Relaxed surfaces of SbIn7Ga16N24 (Pm)

Miller indices refer to the conventional cell with roughly a = 7.8 Å, b = 10.0 Å, c = 7.8 Å, beta = 94.0°. A slab's termination, or an adsorbate's site, needn't be the most stable one. Unless it was free, the lattice is the bulk crystal's, which may come from another functional.

A (010) slab (32 Ga, 14 In, 48 N and 2 Sb atoms), relaxed in r2SCAN with the first 48 atoms held:
96
Lattice="7.8452 0 0 -0.5682 7.8226 0 0 0 32.5378" pbc="T T F"
N 2.764 0.388 12.148
N 6.191 0.844 12.148
In 4.992 2.641 12.148
In 0.445 3.236 12.148
N 6.399 4.299 12.148
N 2.006 4.747 12.148
In 0.796 6.542 12.148
In 4.079 7.14 12.148
Ga 7.162 0.651 13.827
Ga 2.507 1.332 13.841
Ga 2.956 4.564 13.828
Ga 6.146 5.242 13.842
N 0.691 2.042 13.935
N 3.799 2.804 13.947
N 4.329 5.957 13.944
N -0.418 6.722 13.926
N 1.635 4.777 15.239
N 2.793 0.09 15.322
N 5.92 0.839 15.308
N 6.423 4.005 15.33
Ga 5.074 2.588 15.412
Ga 0.388 3.277 15.411
Ga 0.831 6.539 15.406
Ga 4.047 7.213 15.409
In 7.081 0.684 17.126
In 2.537 1.254 17.126
N 0.654 2.35 17.126
N 4.167 2.686 17.126
Sb 2.887 4.578 17.126
In 6.209 5.183 17.126
N 4.323 6.285 17.126
N -0.097 6.714 17.126
Ga 5.074 2.588 18.841
Ga 0.388 3.277 18.842
Ga 0.831 6.539 18.847
Ga 4.047 7.213 18.844
N 2.793 0.09 18.93
N 5.92 0.839 18.945
N 6.423 4.005 18.922
N 1.635 4.777 19.013
N 0.691 2.042 20.317
N 3.799 2.804 20.306
N 4.329 5.957 20.309
N -0.418 6.722 20.326
Ga 7.162 0.651 20.425
Ga 2.507 1.332 20.412
Ga 2.956 4.564 20.425
Ga 6.146 5.242 20.41
Sb 2.821 4.678 6.942
N 0.625 2.33 7.179
N -0.164 6.663 7.169
In 7.254 0.669 7.343
In 2.542 1.5 7.338
N 4.014 2.996 7.269
In 6.135 5.283 7.343
N 4.224 6.117 7.277
Ga 0.418 3.284 8.845
Ga 0.828 6.512 8.825
Ga 5.03 2.647 8.878
N 1.752 4.766 8.88
Ga 4.015 7.167 8.87
N 2.779 0.09 8.951
N 5.844 0.856 8.961
N 6.455 3.98 9.01
N 0.688 2.053 10.368
N 3.787 2.801 10.385
Ga 2.96 4.565 10.428
N 4.333 5.961 10.385
N -0.4 6.72 10.363
Ga 7.147 0.659 10.461
Ga 2.497 1.329 10.472
Ga 6.15 5.252 10.479
N 2.762 0.404 22.107
N 6.215 0.837 22.118
In 5.004 2.641 22.085
In 0.446 3.243 22.083
N 6.398 4.315 22.107
N 2.025 4.744 22.128
In 0.807 6.545 22.082
In 4.081 7.146 22.087
Ga 7.176 0.637 23.86
Ga 2.496 1.339 23.857
N 0.691 2.041 23.901
N 3.799 2.797 23.907
Ga 2.972 4.547 23.872
Ga 6.137 5.251 23.857
N 4.333 5.952 23.907
N -0.406 6.709 23.901
Ga 5.266 2.554 25.111
Ga 0.345 3.482 25.111
Ga 1.057 6.467 25.111
Ga 3.985 7.396 25.113
N 2.776 0.065 25.257
N 5.889 0.82 25.266
N 6.414 3.976 25.258
N 1.678 4.732 25.27

A (10-1) slab (32 Ga, 14 In, 48 N and 2 Sb atoms), relaxed in r2SCAN with the first 48 atoms held:
96
Lattice="9.9562 0 0 0 10.684 0 0 0 24.0834" pbc="T T F"
N 1.887 6.073 9.998
N 8.069 6.073 9.998
N 1.818 0.697 10.073
N 8.138 0.697 10.073
Ga 1.718 2.647 10.105
Ga 8.239 2.647 10.105
Ga 1.715 8.02 10.106
Ga 8.241 8.02 10.106
In 4.978 2.679 10.178
In 4.978 8.011 10.176
N 4.978 0.509 10.268
N 4.978 5.842 10.29
N 0 3.138 10.939
N 0 8.518 10.933
In 0 0.02 11.028
Ga 3.299 5.329 11.11
Ga 6.658 5.329 11.11
Sb 0 5.366 11.051
Ga 3.299 10.673 11.111
Ga 6.657 10.673 11.111
N 3.183 3.374 11.166
N 6.774 3.374 11.166
N 3.191 8.719 11.169
N 6.765 8.719 11.169
N 3.2 0.704 12.914
N 6.756 0.704 12.914
N 3.18 6.043 12.927
N 6.777 6.043 12.927
Ga 3.284 2.659 12.984
Ga 6.672 2.659 12.984
Ga 3.285 8.002 12.983
Ga 6.671 8.002 12.983
In 0 2.66 13.07
In 0 8.038 13.058
N 0 0.491 13.154
N 0 5.879 13.276
N 4.978 3.179 13.812
N 4.978 8.518 13.814
In 4.978 0.009 13.925
In 4.978 5.35 13.91
N 1.796 3.377 14.03
N 8.16 3.377 14.03
Ga 1.715 5.333 14.007
Ga 8.242 5.333 14.007
N 1.804 8.716 14.038
N 8.152 8.716 14.038
Ga 1.721 10.671 13.953
Ga 8.236 10.671 13.953
N 3.182 0.717 7.229
N 6.774 0.717 7.229
N 3.192 6.056 7.183
N 6.764 6.056 7.183
In 0 2.548 7.445
N 0 5.862 7.448
In 0 7.923 7.425
N 0 0.495 7.458
Ga 3.301 2.498 7.531
Ga 6.655 2.498 7.531
Ga 3.296 7.835 7.526
Ga 6.66 7.835 7.526
N 4.978 3.229 8.035
N 4.978 8.557 8.033
In 4.978 0.015 8.052
Ga 1.702 5.365 8.115
In 4.978 5.368 8.051
Ga 8.254 5.365 8.115
Ga 1.697 0.026 8.175
Ga 8.259 0.026 8.175
N 1.791 3.406 8.254
N 8.165 3.406 8.254
N 1.795 8.749 8.252
N 8.161 8.749 8.252
N 1.709 0.693 15.838
N 8.248 0.693 15.838
Ga 1.677 2.683 15.92
Ga 8.279 2.683 15.92
N 1.791 6.118 15.867
N 8.165 6.118 15.867
Ga 1.685 8.091 15.907
Ga 8.271 8.091 15.907
In 4.978 2.713 16.031
In 4.978 8.042 16.047
N 4.978 0.571 16.056
N 4.978 5.897 16.061
N 0 8.739 16.506
Ga 3.283 10.532 16.545
Ga 6.673 10.532 16.545
N 0 3.194 16.627
In 0 5.23 16.615
Ga 3.29 5.184 16.572
Ga 6.666 5.184 16.572
N 3.172 3.392 16.84
N 6.784 3.392 16.84
N 3.181 8.752 16.865
N 6.776 8.752 16.865
Sb 0 10.673 17.038

A (13-1) slab (64 Ga, 28 In, 96 N and 4 Sb atoms), relaxed in r2SCAN with the first 96 atoms held:
192
Lattice="10.684 0 0 -5.3466 19.9017 0 0 0 24.1415" pbc="T T F"
N 1.965 12.308 10.044
N 7.304 12.319 10.046
N 1.965 2.363 10.06
N 7.31 2.361 10.051
Ga 0.011 2.468 10.124
Ga 5.355 2.468 10.123
In 5.332 5.844 10.112
In -0.009 5.857 10.105
N 2.162 5.943 10.055
N 7.507 5.941 10.056
Ga 0.01 12.424 10.073
Ga 5.348 12.38 10.105
In -0.023 15.816 10.1
Sb 5.315 15.797 10.111
N -3.141 15.894 10.055
N 2.163 15.899 10.052
Ga 0.011 9.122 10.158
Ga 5.351 9.121 10.158
Ga 0.004 19.069 10.201
Ga 5.35 19.119 10.179
N 1.967 9.131 10.287
N 7.306 9.124 10.281
N -3.379 19.087 10.294
N 1.961 19.09 10.283
N -0.732 10.791 10.824
N 4.641 0.836 10.929
N 9.98 0.857 10.94
N 4.643 10.76 10.921
Ga 2.682 0.84 11.049
Ga 8.025 0.838 11.048
Ga -2.68 10.783 11.027
Ga 2.694 10.783 11.024
In 2.673 4.117 11.11
In 8.005 4.115 11.111
Ga 2.681 7.507 11.108
Ga 8.023 7.507 11.107
N 4.636 7.609 11.146
In -2.663 14.049 11.121
In 2.643 14.059 11.115
Ga -2.65 17.476 11.125
Ga 2.661 17.473 11.124
N -0.509 4.037 11.156
N 4.842 4.019 11.167
N -0.703 7.609 11.17
N 4.802 13.87 11.224
N -0.494 13.976 11.163
N -0.7 17.553 11.196
N 4.608 17.652 11.218
N 2.166 0.967 12.93
N 7.506 0.969 12.929
N 1.964 7.346 12.92
N 7.309 7.335 12.917
Ga 5.353 7.45 12.947
N 2.203 10.92 12.929
N 7.506 10.926 12.926
N -3.377 17.289 12.925
N 1.962 17.291 12.933
In -0.009 0.871 12.986
In 5.334 0.884 12.978
Ga 0.011 4.148 13.032
Ga 5.355 4.148 13.032
Ga 0.007 7.406 12.979
Sb -0.025 10.824 12.985
In 5.321 10.843 12.973
Ga 0.008 17.396 12.998
Ga 5.352 17.396 12.997
Ga 0.01 14.145 13.053
Ga 5.348 14.095 13.075
N 1.965 4.151 13.154
N 7.31 4.158 13.16
N -3.38 14.116 13.156
N 1.965 14.113 13.167
N 4.611 5.817 13.698
N -0.697 5.787 13.795
N -0.707 15.785 13.814
N 4.638 15.764 13.802
Ga 2.664 5.81 13.9
Ga 8.037 5.81 13.898
Ga -2.662 15.766 13.922
Ga 2.679 15.768 13.922
Ga 2.682 2.533 13.98
Ga 8.025 2.533 13.982
N -0.704 2.636 14.02
N 4.641 2.635 14.044
N 4.85 9.002 14.037
In 2.68 9.075 13.995
In 7.986 9.086 13.989
Ga -2.68 12.5 13.997
Ga 2.694 12.502 13.999
N 4.839 18.947 14.041
In -2.682 19.043 13.985
N -0.512 18.965 14.03
In 2.669 19.045 13.984
N -0.539 8.897 14.098
N 4.643 12.58 14.07
N -0.732 12.679 14.092
Sb 5.338 0.872 6.985
N 2.116 0.958 7.215
N 1.942 7.331 7.231
N 7.279 7.338 7.237
N 2.166 10.914 7.196
N 7.477 10.918 7.194
N 4.41 15.758 7.229
N 1.829 17.344 7.203
N 7.3 0.961 7.343
N -3.453 17.318 7.27
In 0.09 0.861 7.412
In 0.108 10.851 7.351
In 5.421 10.862 7.356
Ga 5.411 17.31 7.386
N 1.922 4.136 7.506
N 7.256 4.148 7.483
Ga 0.152 7.386 7.507
Ga 5.492 7.383 7.527
N -3.484 14.108 7.507
N 1.841 14.087 7.479
Ga 5.377 14.195 7.459
Ga 0.065 17.403 7.539
Ga 5.452 4.147 7.608
Ga 0.112 4.154 7.611
Ga 0.048 14.153 7.591
Ga 2.609 15.761 7.845
N -0.759 5.797 8.018
N 4.58 5.785 8.031
Ga -2.763 15.756 8.029
N -0.816 15.79 8.029
Ga 2.621 5.789 8.088
Ga 7.967 5.793 8.082
In 2.631 9.086 8.14
In 7.975 9.098 8.136
Ga 2.633 2.511 8.172
N 4.634 2.531 8.24
Ga 7.93 2.529 8.197
N -0.552 9.001 8.235
N 4.784 9.002 8.248
Ga -2.752 12.497 8.156
Ga 2.619 12.501 8.151
N -0.787 12.58 8.248
In 2.583 19.035 8.176
In -2.723 19.053 8.163
N 9.899 2.609 8.266
N 4.578 12.618 8.263
N 4.74 18.916 8.255
N -0.546 19.071 8.26
N 7.325 6.06 15.738
N 7.263 2.252 15.757
N 1.915 2.434 15.815
Sb 5.293 5.823 15.783
N 2.176 5.853 15.796
N 1.94 12.299 15.838
N 7.274 12.326 15.85
N -3.211 15.885 15.845
N 2.129 15.872 15.84
Ga 5.328 2.428 15.861
Ga -0.061 2.481 15.924
In -0.021 15.822 15.946
In 5.317 15.79 15.947
In -0.003 5.745 15.955
Ga 5.337 9.141 15.96
Ga -0.015 12.416 15.971
Ga 5.309 12.39 15.958
Ga -0.05 19.126 16.011
Ga 5.317 19.093 16.013
Ga -0.028 9.094 16.061
N 1.941 9.103 16.106
N 7.271 9.156 16.088
N -3.417 19.092 16.069
N 1.911 19.061 16.073
Ga 8.169 0.779 16.476
Ga 2.747 0.883 16.462
Ga 2.772 7.449 16.513
Ga 2.803 10.749 16.504
Ga -2.531 10.781 16.503
N 9.968 0.832 16.618
N 4.567 0.877 16.607
Ga 8.183 7.56 16.55
N 4.612 10.74 16.632
N -0.722 10.771 16.591
Ga -2.509 17.514 16.57
Ga 2.835 17.489 16.566
In 7.826 4.078 16.75
N 4.634 7.474 16.671
N -0.784 4.018 16.828
N 5.373 4.154 16.792
In -2.528 14.07 16.751
In 2.778 14.059 16.775
N -0.725 7.532 16.859
N -0.467 13.989 16.928
N 4.838 13.962 16.91
N 4.622 17.54 16.855
N -0.722 17.568 16.861
In 2.572 4.037 17.461

A (11-1) slab (48 Ga, 21 In, 72 N and 3 Sb atoms), relaxed in r2SCAN with the first 48 atoms held:
144
Lattice="10.684 0 0 -5.3435 11.4944 0 0 0 27.6743" pbc="T T F"
Ga 5.353 9.055 12.145
N 1.965 3.206 12.189
N 7.31 3.201 12.182
Ga 0.011 3.329 12.192
Ga 5.355 3.329 12.191
In 8.005 5.25 12.223
In 2.673 5.251 12.221
N -3.375 8.941 12.177
Ga 0.007 9.033 12.195
N 1.964 8.952 12.174
In -2.698 10.993 12.23
In 2.68 10.987 12.24
N -0.509 5.205 12.301
N 4.842 5.194 12.32
N 4.85 10.945 12.313
N -0.539 10.884 12.419
N 4.611 8.017 13.612
N -0.704 2.342 13.704
N 4.641 2.318 13.705
N -0.697 8.039 13.712
Ga 2.682 2.382 13.807
Ga 8.025 2.38 13.807
Ga -2.647 8.11 13.789
Ga 2.664 8.112 13.791
Ga 0.013 0.542 13.865
Ga 5.351 0.509 13.909
Ga 0.011 6.238 13.87
Ga 5.355 6.239 13.87
N 1.968 0.571 13.98
N 7.307 0.569 13.969
N 1.965 6.302 13.975
N 7.31 6.311 13.976
N 2.166 3.433 15.372
N 7.506 3.434 15.371
In -0.02 9.137 15.448
N -3.138 9.181 15.37
N 2.166 9.184 15.365
In -0.009 3.377 15.469
In 5.334 3.385 15.456
Ga 2.682 5.314 15.499
Ga 8.025 5.315 15.5
N -0.704 5.423 15.482
N 4.641 5.434 15.503
Sb 5.318 9.126 15.467
Ga -2.647 11.086 15.506
Ga 2.664 11.083 15.506
N -0.697 11.189 15.529
N 4.611 11.286 15.498
N 1.797 0.364 7.192
N 1.953 5.955 7.237
N -0.495 7.883 7.248
N 7.234 0.345 7.257
N -0.6 2.371 7.336
N 7.252 6.048 7.257
In -2.56 7.953 7.332
N 4.747 8.026 7.32
Ga 5.395 0.498 7.377
In 2.716 2.214 7.364
N 4.788 2.278 7.365
In 8.02 2.258 7.377
In 2.681 7.908 7.351
Ga 0.021 0.628 7.485
Ga 0.14 6.174 7.472
Ga 5.454 6.314 7.516
N -0.94 10.622 8.101
Ga -2.731 10.908 8.641
Ga -0.042 9.063 8.712
N -0.742 5.127 8.797
N 4.617 5.134 8.793
Ga 2.664 5.185 8.836
Ga 7.987 5.222 8.824
Ga 5.293 9.101 8.816
N 4.556 10.919 8.751
Ga 2.606 10.958 8.783
Ga -0.019 3.34 8.894
Ga 5.338 3.331 8.863
N -3.445 9.125 8.945
N 1.949 3.387 9.025
N 7.277 3.422 9.031
N 1.911 9.156 8.96
N 2.196 0.491 10.36
N 2.152 6.293 10.41
N 7.501 6.302 10.42
Sb 5.289 0.411 10.502
In 0.014 0.481 10.492
N 7.423 0.559 10.466
Ga 2.664 2.389 10.548
In -0.026 6.284 10.502
In 5.329 6.27 10.522
Ga -2.676 8.194 10.504
Ga 2.657 8.181 10.515
N -0.715 8.346 10.492
N 4.614 8.314 10.507
Ga 8.022 2.441 10.554
N -0.707 2.519 10.559
N 4.666 2.471 10.591
N 1.97 6.059 17.135
N 1.976 0.316 17.164
N 7.313 0.329 17.164
Ga 5.356 0.44 17.179
Ga 0.019 0.477 17.168
In 2.668 2.373 17.17
In 8.006 2.374 17.165
N 7.325 6.053 17.168
Ga 0.014 6.188 17.166
Ga 5.361 6.151 17.17
In -2.66 8.098 17.18
N -0.496 8.071 17.243
In 2.652 8.104 17.154
N 4.842 2.331 17.284
N -0.502 2.36 17.301
N 4.844 8.042 17.332
N 4.606 5.184 18.717
N -0.7 10.904 18.717
N 4.649 10.939 18.697
Ga 8.038 5.243 18.847
N -0.662 5.253 18.772
Ga 2.642 5.254 18.806
Ga 0.025 9.086 18.847
Ga -2.655 10.986 18.837
Ga 2.689 11.009 18.82
Ga -0.001 3.405 18.901
Ga 5.339 3.388 18.891
N 7.301 3.447 18.943
Ga 5.345 9.14 18.929
N 1.963 9.22 18.899
N 1.954 3.443 18.95
N -3.372 9.176 18.964
Ga 2.765 8.042 20.15
Ga 2.82 2.269 20.189
Ga 8.156 2.275 20.192
N 1.97 6.374 20.214
Ga -2.501 7.982 20.179
In 0.092 0.637 20.333
In 5.438 0.622 20.324
In 5.412 6.392 20.315
N -0.662 8.094 20.326
N 2.162 0.535 20.367
N 7.508 0.537 20.365
N -0.731 2.54 20.449
N 7.466 6.282 20.359
N 4.62 2.533 20.453
N 4.561 8.285 20.468
Sb -0.008 6.171 20.678
